Relaxed surfaces of NiPt2 (P-3m1)

Miller indices refer to the conventional cell with roughly a = 2.7 Å, c = 6.5 Å. A slab's termination, or an adsorbate's site, needn't be the most stable one. Unless it was free, the lattice is the bulk crystal's, which may come from another functional.

A (0001) slab with F added as an adsorbate (FNi14Pt28, net moment 0.1 μB), relaxed in r2SCAN with the first 21 atoms held:
43
Lattice="-1.3687 7.1119 0 -6.8434 2.3706 0 0 0 24.8524" pbc="T T F"
Pt -1.369 0.79 5.886
Pt -5.475 3.161 5.886
Pt -2.737 3.161 5.886
Pt -6.843 5.531 5.886
Pt -4.106 5.531 5.886
Pt -1.369 5.531 5.886
Pt -5.475 7.902 5.886
Ni 0 0 7.918
Ni -4.106 2.371 7.918
Ni -1.369 2.371 7.918
Ni -5.475 4.741 7.918
Ni -2.737 4.741 7.918
Ni -6.843 7.112 7.918
Ni -4.106 7.112 7.918
Pt -2.737 1.58 9.963
Pt -6.843 3.951 9.963
Pt -4.106 3.951 9.963
Pt -1.369 3.951 9.963
Pt -5.475 6.322 9.963
Pt -2.737 6.322 9.963
Pt -6.843 8.692 9.963
Pt -1.365 0.792 12.4
Pt -5.476 3.164 12.384
Pt -2.739 3.159 12.4
Pt -6.845 5.535 12.4
Pt -4.106 5.533 12.395
Pt -1.37 5.531 12.384
Pt -5.472 7.903 12.384
Ni -4.15 2.347 14.447
Ni -1.369 2.372 14.448
Ni -5.476 4.741 14.439
Ni -2.735 4.742 14.439
Ni -4.106 7.115 14.439
Ni -6.843 7.164 14.447
Ni -8.168 9.459 14.447
Pt -2.732 1.583 16.468
Pt -1.37 3.948 16.468
Pt -6.847 3.957 16.468
Pt -4.102 3.958 16.466
Pt -5.472 6.317 16.466
Pt -2.744 6.324 16.466
Pt -6.843 8.695 16.518
F -6.842 8.697 18.536

A (0001) slab with F added as an adsorbate (FNi14Pt28, net moment 0.4 μB), relaxed in r2SCAN with the first 21 atoms held:
43
Lattice="-1.3687 7.1119 0 -6.8434 2.3706 0 0 0 24.8524" pbc="T T F"
Pt -1.369 0.79 5.886
Pt -5.475 3.161 5.886
Pt -2.737 3.161 5.886
Pt -6.843 5.531 5.886
Pt -4.106 5.531 5.886
Pt -1.369 5.531 5.886
Pt -5.475 7.902 5.886
Ni 0 0 7.918
Ni -4.106 2.371 7.918
Ni -1.369 2.371 7.918
Ni -5.475 4.741 7.918
Ni -2.737 4.741 7.918
Ni -6.843 7.112 7.918
Ni -4.106 7.112 7.918
Pt -2.737 1.58 9.963
Pt -6.843 3.951 9.963
Pt -4.106 3.951 9.963
Pt -1.369 3.951 9.963
Pt -5.475 6.322 9.963
Pt -2.737 6.322 9.963
Pt -6.843 8.692 9.963
Pt -1.363 0.788 12.392
Pt -5.476 3.161 12.392
Pt -2.737 3.157 12.393
Pt -6.848 5.529 12.401
Pt -4.109 5.532 12.396
Pt -1.371 5.529 12.385
Pt -5.475 7.898 12.387
Ni -4.108 2.362 14.433
Ni -5.484 4.744 14.444
Ni -2.737 4.74 14.438
Ni -6.861 7.132 14.439
Ni -4.088 7.135 14.441
Ni -1.396 2.337 14.465
Ni -8.18 9.452 14.462
Pt -5.475 6.31 16.448
Pt -2.745 1.587 16.489
Pt -6.847 3.951 16.474
Pt -4.108 3.962 16.456
Pt -1.369 3.951 16.468
Pt -2.736 6.318 16.47
Pt -6.837 8.696 16.49
F -4.126 1.436 18.326

A (0001) slab with F added as an adsorbate (FNi14Pt28, net moment 0.4 μB), relaxed in r2SCAN with the first 21 atoms held:
43
Lattice="-1.3687 7.1119 0 -6.8434 2.3706 0 0 0 24.8524" pbc="T T F"
Pt -1.369 0.79 5.886
Pt -5.475 3.161 5.886
Pt -2.737 3.161 5.886
Pt -6.843 5.531 5.886
Pt -4.106 5.531 5.886
Pt -1.369 5.531 5.886
Pt -5.475 7.902 5.886
Ni 0 0 7.918
Ni -4.106 2.371 7.918
Ni -1.369 2.371 7.918
Ni -5.475 4.741 7.918
Ni -2.737 4.741 7.918
Ni -6.843 7.112 7.918
Ni -4.106 7.112 7.918
Pt -2.737 1.58 9.963
Pt -6.843 3.951 9.963
Pt -4.106 3.951 9.963
Pt -1.369 3.951 9.963
Pt -5.475 6.322 9.963
Pt -2.737 6.322 9.963
Pt -6.843 8.692 9.963
Pt -1.369 0.79 12.386
Pt -5.471 3.159 12.396
Pt -2.738 3.165 12.396
Pt -6.843 5.531 12.391
Pt -4.11 5.529 12.396
Pt -1.369 5.532 12.391
Pt -5.474 7.902 12.391
Ni -6.842 2.372 14.434
Ni -1.37 2.371 14.434
Ni -6.843 7.112 14.438
Ni -4.106 7.11 14.434
Ni -4.077 2.359 14.46
Ni -5.499 4.722 14.46
Ni -2.742 4.772 14.46
Pt -2.742 1.581 16.47
Pt -6.84 3.955 16.47
Pt -4.106 3.951 16.472
Pt -1.367 3.953 16.464
Pt -5.477 6.322 16.464
Pt -2.736 6.317 16.47
Pt -6.843 8.69 16.464
F -1.369 0.79 18.277
